Relaxed structures from a DFT study of Mg on Si's site in Si (Fd-3m)

They can include metastable forms and reference structures, such as a clean host or a free molecule. Learned potentials proposed many of the starting structures, and made any amorphous part.

A periodic cell (MgSi215, net moment 2 μB), relaxed in HSE06:
216
Lattice="16.3327 0 0 0 0 16.3327 0 -16.3327 0" pbc="T T T"
Si 0.683 -15.646 0.678
Si 6.139 -15.639 0.677
Si 11.555 -15.638 0.674
Si 3.406 -12.93 0.68
Si 8.849 -12.93 0.68
Si 14.29 -12.93 0.68
Si 0.683 -10.214 0.683
Si 6.139 -10.221 0.683
Si 11.555 -10.222 0.686
Si 3.416 -7.501 0.706
Si 8.844 -7.486 0.682
Si 14.266 -7.523 0.706
Mg 0.676 -4.764 0.68
Si 6.12 -4.764 0.68
Si 11.562 -4.764 0.68
Si 3.416 -2.026 0.655
Si 8.844 -2.041 0.679
Si 14.266 -2.004 0.655
Si 4.768 -14.291 2.04
Si 10.201 -14.288 2.044
Si 15.655 -14.288 2.04
Si 2.047 -11.572 2.045
Si 7.494 -11.577 2.044
Si 12.928 -11.574 2.044
Si 4.782 -8.867 2.041
Si 10.204 -8.849 2.043
Si 7.482 -6.125 2.042
Si 12.919 -6.125 2.042
Si 4.744 -3.411 2.033
Si 10.203 -3.402 2.042
Si 2.051 -0.678 2.026
Si 7.481 -0.683 2.04
Si 12.911 -0.658 2.039
Si 15.665 -8.859 2.058
Si 2.087 -6.239 2.155
Si 15.486 -3.241 2.202
Si 3.405 -15.653 3.399
Si 8.846 -15.658 3.401
Si 14.296 -15.651 3.4
Si 0.683 -12.931 3.404
Si 6.129 -12.933 3.404
Si 11.568 -12.934 3.404
Si 3.407 -10.213 3.408
Si 8.848 -10.211 3.406
Si 14.29 -10.215 3.406
Si 6.125 -7.489 3.405
Si 11.566 -7.49 3.407
Si 3.416 -4.79 3.418
Si 8.844 -4.765 3.403
Si 14.266 -4.789 3.44
Si 6.114 -2.051 3.393
Si 0.707 -2.014 3.43
Si 11.572 -2.046 3.398
Si 0.699 -7.546 3.462
Si 2.046 -14.291 4.763
Si 7.489 -14.295 4.763
Si 12.93 -14.294 4.764
Si 4.769 -11.573 4.765
Si 10.21 -11.571 4.765
Si 15.654 -11.574 4.769
Si 2.045 -8.893 4.81
Si 7.487 -8.849 4.765
Si 12.932 -8.849 4.765
Si 4.782 -6.125 4.784
Si 10.204 -6.126 4.765
Si 15.665 -6.142 4.776
Si 2.051 -3.418 4.766
Si 7.481 -3.404 4.761
Si 12.911 -3.405 4.786
Si 4.764 -0.684 4.76
Si 10.21 -0.683 4.761
Si 15.655 -0.662 4.782
Si 6.126 -15.656 6.121
Si 11.57 -15.655 6.122
Si 0.687 -15.64 6.137
Si 3.407 -12.933 6.126
Si 8.848 -12.932 6.125
Si 14.29 -12.933 6.125
Si 6.127 -10.209 6.126
Si 11.57 -10.209 6.126
Si 3.407 -7.491 6.129
Si 8.848 -7.489 6.127
Si 14.29 -7.49 6.132
Si 0.683 -4.767 6.131
Si 6.139 -4.767 6.138
Si 11.555 -4.77 6.139
Si 3.405 -2.045 6.123
Si 8.846 -2.043 6.119
Si 14.296 -2.044 6.125
Si 0.681 -10.237 6.154
Si 4.769 -14.293 7.483
Si 10.21 -14.292 7.485
Si 15.652 -14.286 7.49
Si 2.048 -11.582 7.499
Si 7.488 -11.57 7.486
Si 12.931 -11.57 7.486
Si 15.654 -8.852 7.491
Si 4.769 -8.848 7.49
Si 10.21 -8.849 7.487
Si 2.047 -6.128 7.488
Si 7.494 -6.127 7.493
Si 12.928 -6.128 7.49
Si 4.768 -3.404 7.486
Si 10.201 -3.4 7.488
Si 15.655 -3.404 7.488
Si 2.046 -0.681 7.486
Si 7.489 -0.681 7.482
Si 12.93 -0.68 7.483
Si 3.407 -15.651 8.844
Si 8.848 -15.652 8.845
Si 14.29 -15.652 8.844
Si 0.683 -12.93 8.847
Si 6.127 -12.93 8.847
Si 11.57 -12.93 8.847
Si 3.407 -10.209 8.849
Si 8.848 -10.208 8.849
Si 14.29 -10.209 8.85
Si 0.683 -7.488 8.847
Si 3.406 -4.764 8.847
Si 8.849 -4.764 8.847
Si 14.29 -4.764 8.847
Si 0.683 -2.04 8.846
Si 6.129 -2.04 8.843
Si 11.568 -2.04 8.843
Si 6.129 -7.487 8.85
Si 11.568 -7.487 8.85
Si 2.048 -14.278 10.194
Si 7.488 -14.29 10.207
Si 12.931 -14.29 10.207
Si 4.769 -11.567 10.21
Si 10.21 -11.568 10.209
Si 15.652 -11.574 10.203
Si 2.046 -8.846 10.208
Si 7.489 -8.847 10.212
Si 12.93 -8.847 10.21
Si 4.768 -6.124 10.207
Si 10.201 -6.127 10.205
Si 15.655 -6.123 10.205
Si 2.047 -3.399 10.205
Si 7.494 -3.4 10.2
Si 12.928 -3.4 10.203
Si 4.769 -0.679 10.203
Si 10.21 -0.679 10.206
Si 15.654 -0.675 10.202
Si 0.681 -15.623 11.54
Si 6.127 -15.651 11.567
Si 11.57 -15.651 11.567
Si 3.407 -12.928 11.568
Si 8.848 -12.928 11.569
Si 14.29 -12.927 11.568
Si 0.687 -10.22 11.557
Si 6.126 -10.205 11.572
Si 11.57 -10.205 11.572
Si 3.405 -7.483 11.57
Si 8.846 -7.484 11.574
Si 14.296 -7.483 11.568
Si 0.683 -4.761 11.563
Si 6.139 -4.761 11.556
Si 11.555 -4.758 11.554
Si 3.407 -2.036 11.564
Si 8.847 -2.038 11.566
Si 14.29 -2.038 11.562
Si 4.769 -14.287 12.928
Si 10.21 -14.29 12.928
Si 15.654 -14.286 12.924
Si 2.046 -11.569 12.93
Si 7.489 -11.565 12.93
Si 12.93 -11.566 12.93
Si 15.655 -8.865 12.912
Si 4.764 -8.843 12.934
Si 10.21 -8.844 12.932
Si 2.051 -6.109 12.927
Si 7.481 -6.124 12.933
Si 12.911 -6.123 12.907
Si 4.782 -3.403 12.91
Si 10.204 -3.401 12.928
Si 15.665 -3.386 12.917
Si 7.487 -0.679 12.928
Si 12.932 -0.679 12.928
Si 2.045 -0.634 12.883
Si 0.699 -1.982 14.231
Si 3.407 -15.648 14.285
Si 8.847 -15.65 14.288
Si 14.29 -15.645 14.287
Si 0.683 -12.929 14.289
Si 6.129 -12.927 14.289
Si 11.568 -12.926 14.289
Si 3.405 -10.207 14.294
Si 8.846 -10.203 14.293
Si 14.296 -10.209 14.294
Si 0.707 -7.513 14.264
Si 6.114 -7.477 14.3
Si 11.572 -7.482 14.295
Si 8.844 -4.762 14.291
Si 3.416 -4.738 14.275
Si 14.266 -4.738 14.253
Si 6.125 -2.039 14.288
Si 11.565 -2.037 14.287
Si 15.486 -6.285 15.491
Si 2.087 -3.288 15.538
Si 2.047 -14.288 15.648
Si 7.494 -14.283 15.649
Si 12.928 -14.286 15.649
Si 10.201 -11.572 15.65
Si 15.665 -0.668 15.635
Si 4.768 -11.569 15.653
Si 15.655 -11.572 15.653
Si 12.911 -8.87 15.654
Si 2.051 -8.85 15.668
Si 7.481 -8.844 15.653
Si 4.744 -6.116 15.661
Si 10.203 -6.125 15.652
Si 7.482 -3.402 15.652
Si 12.919 -3.402 15.652
Si 4.782 -0.661 15.652
Si 10.204 -0.679 15.651

A periodic cell (MgSi215, charge -1, net moment 1 μB), relaxed in HSE06:
216
Lattice="16.3327 0 0 0 0 16.3327 0 -16.3327 0" pbc="T T T"
Si 3.406 -2.039 0.645
Si 0.679 -15.658 0.68
Si 6.136 -15.641 0.677
Si 11.545 -15.628 0.683
Si 3.403 -12.933 0.681
Si 8.849 -12.929 0.682
Si 14.291 -12.932 0.683
Si 0.684 -10.21 0.684
Si 6.149 -10.232 0.683
Si 11.557 -10.22 0.688
Si 3.445 -7.522 0.709
Si 8.845 -7.486 0.683
Si 14.267 -7.51 0.715
Mg 0.689 -4.757 0.688
Si 6.119 -4.765 0.68
Si 11.567 -4.761 0.684
Si 8.844 -2.041 0.681
Si 14.255 -2 0.708
Si 4.761 -14.298 2.042
Si 10.195 -14.281 2.045
Si 15.653 -14.295 2.042
Si 2.045 -11.572 2.046
Si 7.496 -11.583 2.045
Si 12.93 -11.572 2.046
Si 4.8 -8.882 2.037
Si 10.204 -8.847 2.046
Si 7.482 -6.125 2.043
Si 4.739 -3.414 2.031
Si 10.206 -3.399 2.046
Si 2.031 -0.706 2.031
Si 7.479 -0.683 2.042
Si 12.895 -0.645 2.037
Si 15.669 -8.851 2.06
Si 2.108 -6.248 2.108
Si 12.926 -6.108 2.06
Si 15.528 -3.338 2.107
Si 3.391 -15.668 3.391
Si 8.841 -15.655 3.403
Si 14.288 -15.652 3.406
Si 0.68 -12.933 3.404
Si 6.122 -12.936 3.403
Si 11.567 -12.931 3.407
Si 3.406 -10.209 3.407
Si 8.846 -10.21 3.407
Si 14.293 -10.21 3.406
Si 0.708 -7.522 3.445
Si 6.125 -7.489 3.406
Si 11.567 -7.484 3.406
Si 3.405 -4.799 3.405
Si 8.844 -4.764 3.404
Si 14.255 -4.737 3.445
Si 6.11 -2.053 3.391
Si 0.645 -2.04 3.404
Si 11.568 -2.038 3.407
Si 2.031 -3.414 4.739
Si 2.041 -14.298 4.761
Si 7.483 -14.294 4.765
Si 12.93 -14.291 4.766
Si 4.764 -11.573 4.764
Si 10.209 -11.568 4.768
Si 15.653 -11.573 4.769
Si 2.037 -8.882 4.8
Si 7.486 -8.847 4.766
Si 12.933 -8.844 4.766
Si 4.777 -6.119 4.777
Si 10.204 -6.124 4.769
Si 15.654 -6.123 4.753
Si 7.479 -3.403 4.762
Si 12.895 -3.407 4.8
Si 4.757 -0.687 4.757
Si 10.204 -0.68 4.764
Si 15.659 -0.668 4.777
Si 6.12 -15.658 6.12
Si 11.567 -15.653 6.125
Si 0.676 -15.641 6.136
Si 3.403 -12.936 6.123
Si 8.846 -12.931 6.125
Si 14.289 -12.93 6.128
Si 0.682 -10.232 6.15
Si 6.124 -10.21 6.125
Si 11.571 -10.206 6.127
Si 3.405 -7.489 6.125
Si 8.847 -7.488 6.128
Si 14.297 -7.48 6.122
Si 0.679 -4.765 6.119
Si 6.136 -4.768 6.137
Si 11.545 -4.762 6.15
Si 3.391 -2.053 6.11
Si 8.841 -2.042 6.123
Si 14.288 -2.039 6.125
Si 4.765 -14.294 7.483
Si 10.208 -14.291 7.487
Si 15.651 -14.284 7.493
Si 2.045 -11.583 7.496
Si 7.487 -11.569 7.487
Si 12.931 -11.566 7.489
Si 4.766 -8.847 7.486
Si 10.211 -8.846 7.489
Si 15.652 -8.848 7.487
Si 2.042 -6.125 7.482
Si 7.493 -6.126 7.494
Si 12.929 -6.125 7.487
Si 4.761 -3.403 7.479
Si 10.195 -3.399 7.496
Si 15.653 -3.402 7.482
Si 2.042 -0.683 7.479
Si 7.483 -0.68 7.483
Si 12.93 -0.678 7.487
Si 3.403 -15.655 8.841
Si 8.846 -15.652 8.846
Si 14.289 -15.649 8.848
Si 0.681 -12.929 8.849
Si 6.125 -12.931 8.846
Si 11.57 -12.929 8.849
Si 3.406 -10.21 8.846
Si 8.849 -10.207 8.849
Si 0.683 -7.486 8.845
Si 6.128 -7.488 8.848
Si 3.403 -4.764 8.844
Si 8.849 -4.763 8.849
Si 14.291 -4.762 8.846
Si 0.68 -2.041 8.844
Si 6.122 -2.042 8.841
Si 11.567 -2.038 8.846
Si 14.292 -10.204 8.851
Si 11.573 -7.485 8.851
Si 2.045 -14.281 10.195
Si 7.487 -14.291 10.208
Si 12.931 -14.288 10.211
Si 4.767 -11.568 10.209
Si 10.211 -11.566 10.211
Si 15.652 -11.572 10.205
Si 2.046 -8.847 10.205
Si 7.489 -8.846 10.211
Si 12.934 -8.843 10.215
Si 4.769 -6.124 10.204
Si 10.205 -6.125 10.205
Si 15.656 -6.121 10.206
Si 2.045 -3.399 10.206
Si 7.496 -3.399 10.195
Si 12.93 -3.399 10.205
Si 4.764 -0.68 10.204
Si 10.209 -0.677 10.209
Si 15.653 -0.676 10.204
Si 0.682 -15.628 11.545
Si 6.149 -4.762 11.545
Si 6.124 -15.653 11.567
Si 11.571 -15.65 11.572
Si 3.406 -12.931 11.567
Si 8.849 -12.929 11.57
Si 14.292 -12.927 11.573
Si 0.688 -10.219 11.558
Si 6.127 -10.206 11.572
Si 11.573 -10.204 11.573
Si 3.405 -7.484 11.567
Si 8.851 -7.485 11.573
Si 14.298 -7.479 11.575
Si 0.684 -4.761 11.567
Si 11.557 -4.756 11.558
Si 3.406 -2.038 11.568
Si 8.846 -2.038 11.567
Si 14.293 -2.039 11.567
Si 4.766 -14.291 12.93
Si 10.211 -14.288 12.931
Si 15.652 -14.29 12.929
Si 2.046 -11.572 12.93
Si 7.489 -11.566 12.931
Si 12.934 -11.563 12.934
Si 15.663 -8.861 12.917
Si 4.765 -8.844 12.933
Si 10.214 -8.843 12.934
Si 2.06 -6.107 12.927
Si 7.487 -6.125 12.929
Si 12.916 -6.114 12.916
Si 4.8 -3.407 12.896
Si 10.205 -3.398 12.93
Si 15.67 -3.384 12.927
Si 7.486 -0.678 12.93
Si 12.933 -0.679 12.933
Si 2.037 -0.645 12.896
Si 3.406 -15.652 14.288
Si 14.297 -15.655 14.297
Si 8.847 -15.649 14.289
Si 0.683 -12.932 14.292
Si 6.128 -12.93 14.289
Si 11.573 -12.927 14.293
Si 3.405 -10.21 14.293
Si 8.851 -10.204 14.293
Si 14.298 -10.203 14.299
Si 0.714 -7.509 14.269
Si 6.122 -7.48 14.297
Si 11.574 -7.479 14.299
Si 8.845 -4.762 14.292
Si 3.445 -4.736 14.256
Si 14.267 -4.729 14.268
Si 0.709 -2 14.256
Si 6.125 -2.039 14.288
Si 11.567 -2.039 14.293
Si 15.487 -6.289 15.489
Si 2.108 -3.336 15.53
Si 2.042 -14.295 15.653
Si 7.493 -14.284 15.652
Si 12.929 -14.29 15.653
Si 4.768 -11.573 15.654
Si 10.205 -11.572 15.652
Si 15.656 -11.571 15.656
Si 2.06 -8.85 15.67
Si 12.915 -8.862 15.663
Si 7.487 -8.848 15.653
Si 4.753 -6.123 15.654
Si 10.206 -6.121 15.656
Si 7.482 -3.402 15.653
Si 12.926 -3.384 15.67
Si 4.777 -0.667 15.659
Si 10.204 -0.676 15.654
Si 15.654 -0.691 15.654

A periodic cell (MgSi215, charge -2), relaxed in HSE06:
216
Lattice="16.3327 0 0 0 0 16.3327 0 -16.3327 0" pbc="T T T"
Si 0.681 -15.654 0.676
Si 6.136 -15.652 0.689
Si 11.57 -15.652 0.679
Si 3.402 -12.932 0.678
Si 8.85 -12.931 0.678
Si 14.292 -12.931 0.679
Si 0.683 -10.199 0.69
Si 6.125 -10.209 0.679
Si 11.57 -10.21 0.678
Si 3.404 -7.485 0.678
Si 8.849 -7.486 0.679
Si 14.291 -7.497 0.689
Si 0.682 -4.764 0.679
Si 6.124 -4.764 0.678
Si 11.572 -4.763 0.678
Si 3.404 -2.043 0.678
Si 8.838 -2.044 0.689
Si 14.293 -2.042 0.676
Si 4.764 -14.291 2.041
Si 10.21 -14.291 2.04
Si 15.653 -14.293 2.041
Si 2.043 -11.571 2.041
Si 7.487 -11.571 2.041
Si 12.93 -11.571 2.04
Si 4.764 -8.848 2.041
Si 10.21 -8.848 2.041
Si 15.653 -8.848 2.041
Si 2.043 -6.124 2.04
Si 7.487 -6.125 2.041
Si 12.93 -6.124 2.041
Si 4.764 -3.404 2.04
Si 10.21 -3.404 2.041
Si 15.653 -3.402 2.041
Si 2.041 -0.681 2.041
Si 7.487 -0.681 2.041
Si 12.932 -0.681 2.041
Si 3.404 -15.652 3.403
Si 8.838 -15.652 3.392
Si 14.293 -15.654 3.405
Si 0.682 -12.931 3.403
Si 6.124 -12.931 3.403
Si 11.572 -12.932 3.403
Si 3.404 -10.21 3.403
Si 8.849 -10.209 3.402
Si 14.291 -10.199 3.392
Si 0.683 -7.497 3.392
Si 6.125 -7.486 3.402
Si 11.57 -7.485 3.403
Si 3.402 -4.763 3.403
Si 8.85 -4.764 3.403
Si 14.292 -4.764 3.403
Si 0.681 -2.042 3.405
Si 6.136 -2.044 3.392
Si 11.57 -2.043 3.403
Si 15.651 -11.55 4.743
Si 15.656 -6.146 4.743
Si 4.785 -0.684 4.743
Si 10.189 -0.679 4.743
Si 2.034 -14.3 4.771
Si 7.486 -14.291 4.764
Si 12.931 -14.291 4.767
Si 4.761 -11.573 4.766
Si 10.21 -11.571 4.764
Si 2.043 -8.848 4.764
Si 7.487 -8.848 4.764
Si 12.93 -8.847 4.764
Si 4.763 -6.124 4.764
Si 10.212 -6.122 4.766
Si 2.043 -3.404 4.767
Si 7.488 -3.404 4.764
Si 12.939 -3.395 4.771
Si 15.653 -0.681 4.771
Si 0.677 -15.657 6.142
Si 6.125 -15.652 6.124
Si 11.545 -15.665 6.099
Si 3.399 -12.935 6.128
Si 8.849 -12.932 6.125
Si 14.304 -12.906 6.099
Si 0.682 -10.21 6.124
Si 6.124 -10.21 6.124
Si 11.572 -10.21 6.125
Si 3.402 -7.485 6.125
Si 8.85 -7.485 6.124
Si 14.292 -7.486 6.124
Si 0.669 -4.79 6.099
Si 6.124 -4.763 6.125
Si 11.574 -4.76 6.128
Si 3.429 -2.03 6.099
Si 8.849 -2.043 6.124
Si 14.296 -2.038 6.142
Si 4.757 -14.3 7.493
Si 10.213 -14.291 7.484
Si 15.623 -14.27 7.463
Si 2.034 -11.578 7.493
Si 7.486 -11.571 7.484
Si 12.931 -11.574 7.484
Si 4.764 -8.848 7.484
Si 10.21 -8.847 7.484
Si 15.653 -8.848 7.486
Si 2.043 -6.121 7.484
Si 7.488 -6.124 7.484
Si 12.939 -6.118 7.493
Si 4.761 -3.404 7.484
Si 10.217 -3.395 7.493
Si 15.683 -3.426 7.463
Si 2.065 -0.711 7.463
Si 7.487 -0.681 7.486
Si 12.909 -0.651 7.463
Si 8.851 -15.654 8.847
Si 14.21 -15.571 8.764
Si 6.125 -12.931 8.845
Si 3.404 -10.21 8.845
Si 8.838 -10.199 8.845
Si 14.293 -10.212 8.847
Si 0.681 -7.483 8.847
Si 6.136 -7.497 8.845
Si 11.57 -7.486 8.845
Si 8.849 -4.764 8.845
Si 0.764 -2.125 8.763
Si 6.122 -2.042 8.847
Si 3.385 -15.657 8.85
Si 0.677 -12.949 8.85
Si 11.545 -12.906 8.858
Si 3.429 -4.79 8.858
Si 14.296 -4.746 8.85
Si 11.588 -2.038 8.85
Si 2.065 -14.27 10.237
Si 7.487 -14.293 10.207
Si 12.909 -14.27 10.177
Si 15.653 -11.578 10.207
Si 4.785 -11.55 10.209
Si 10.189 -11.55 10.205
Si 2.041 -8.848 10.207
Si 7.487 -8.848 10.207
Si 12.932 -8.848 10.207
Si 4.785 -6.146 10.205
Si 10.189 -6.145 10.209
Si 15.653 -6.117 10.207
Si 2.065 -3.426 10.177
Si 7.487 -3.402 10.207
Si 12.909 -3.425 10.237
Si 4.757 -0.681 10.207
Si 10.217 -0.681 10.207
Mg 15.654 -0.682 10.207
Si 6.122 -15.654 11.567
Si 11.588 -15.657 11.564
Si 3.429 -12.906 11.556
Si 8.849 -12.931 11.569
Si 14.296 -12.949 11.564
Si 0.681 -10.212 11.567
Si 6.136 -10.199 11.569
Si 11.57 -10.21 11.569
Si 3.404 -7.486 11.569
Si 8.838 -7.497 11.569
Si 14.293 -7.483 11.567
Si 6.125 -4.764 11.569
Si 11.545 -4.789 11.556
Si 0.677 -4.746 11.564
Si 3.385 -2.038 11.564
Si 8.851 -2.042 11.567
Si 0.764 -15.571 11.65
Si 14.21 -2.125 11.65
Si 4.76 -14.291 12.93
Si 10.217 -14.3 12.921
Si 2.043 -11.574 12.93
Si 7.487 -11.571 12.93
Si 12.939 -11.578 12.921
Si 4.764 -8.847 12.93
Si 10.21 -8.848 12.93
Si 15.653 -8.848 12.928
Si 2.034 -6.118 12.921
Si 7.486 -6.124 12.93
Si 12.931 -6.121 12.93
Si 4.757 -3.395 12.921
Si 10.213 -3.404 12.93
Si 7.487 -0.681 12.928
Si 15.683 -14.27 12.951
Si 15.623 -3.425 12.951
Si 2.065 -0.651 12.951
Si 12.909 -0.711 12.951
Si 3.429 -15.665 14.315
Si 8.849 -15.652 14.29
Si 14.296 -15.657 14.272
Si 0.669 -12.906 14.315
Si 6.124 -12.932 14.288
Si 11.574 -12.935 14.286
Si 3.402 -10.21 14.289
Si 8.85 -10.21 14.29
Si 14.292 -10.21 14.29
Si 0.682 -7.486 14.29
Si 6.124 -7.485 14.29
Si 11.572 -7.485 14.288
Si 3.399 -4.76 14.286
Si 8.849 -4.763 14.289
Si 14.304 -4.789 14.315
Si 0.677 -2.038 14.272
Si 6.125 -2.043 14.29
Si 11.545 -2.03 14.315
Si 2.043 -14.291 15.647
Si 12.939 -14.3 15.643
Si 4.763 -11.571 15.65
Si 10.212 -11.573 15.648
Si 4.761 -6.122 15.648
Si 10.21 -6.124 15.65
Si 2.034 -3.395 15.643
Si 12.931 -3.404 15.647
Si 15.653 -0.681 15.643
Si 7.487 -14.291 15.65
Si 15.656 -11.55 15.671
Si 2.043 -8.847 15.65
Si 7.487 -8.848 15.65
Si 12.93 -8.848 15.65
Si 15.651 -6.145 15.671
Si 7.486 -3.404 15.65
Si 4.785 -0.679 15.671
Si 10.189 -0.684 15.671
